Relaxed crystal structures

Fe2AlO4 (Fd-3m), relaxed in PBE:
{"group": "Fd-3m", "origin": 2, "cell": {"a": 8.347}, "sites": [["Al", "8a", 0.125, 0.125, 0.125], ["Fe", "16d", 0.5, 0.5, 0.5], ["O", "32e", 0.2497, 0.2497, 0.2497]]}

Fe2B2O5 (P-1), relaxed in PBE:
{"group": "P-1", "cell": {"a": 3.141, "b": 6.543, "c": 8.949, "alpha": 103.13, "beta": 88.64, "gamma": 94.12}, "sites": [["Fe", "2i", 0.7899, 0.2173, 0.327], ["Fe", "2i", 0.1988, 0.3645, 0.1154], ["B", "2i", 0.6756, 0.6903, 0.3666], ["B", "2i", 0.3519, 0.8683, 0.1673], ["O", "2i", 0.2663, 0.6943, 0.0527], ["O", "2i", 0.2685, 0.0729, 0.1679], ["O", "2i", 0.7075, 0.4961, 0.2667], ["O", "2i", 0.5548, 0.8568, 0.3045], ["O", "2i", 0.7454, 0.7265, 0.5187]]}

Fe2BO4 (Fd-3m), relaxed in PBE:
{"group": "Fd-3m", "origin": 2, "cell": {"a": 7.869}, "sites": [["B", "8a", 0.125, 0.125, 0.125], ["Fe", "16d", 0.5, 0.5, 0.5], ["O", "32e", 0.2362, 0.2362, 0.2362]]}

Fe3Al3O8 (R-3m), relaxed in PBE:
{"group": "R-3m", "cell": {"a": 5.731, "c": 14.851}, "sites": [["Al", "3a", 0, 0, 0], ["Fe", "9d", 0.5, 0, 0.5], ["Al", "6c", 0, 0, 0.3703], ["O", "6c", 0, 0, 0.2505], ["O", "18h", 0.1604, 0.8396, 0.0767]]}

CoFeAlO4 (Imma), relaxed in PBE:
{"group": "Imma", "cell": {"a": 5.802, "b": 5.905, "c": 8.315}, "sites": [["Al", "4e", 0, 0.25, 0.8725], ["Fe", "4b", 0, 0, 0.5], ["Co", "4c", 0.25, 0.25, 0.25], ["O", "8h", 0, 0.9997, 0.7482], ["O", "8i", 0.2529, 0.25, -0.0018]]}
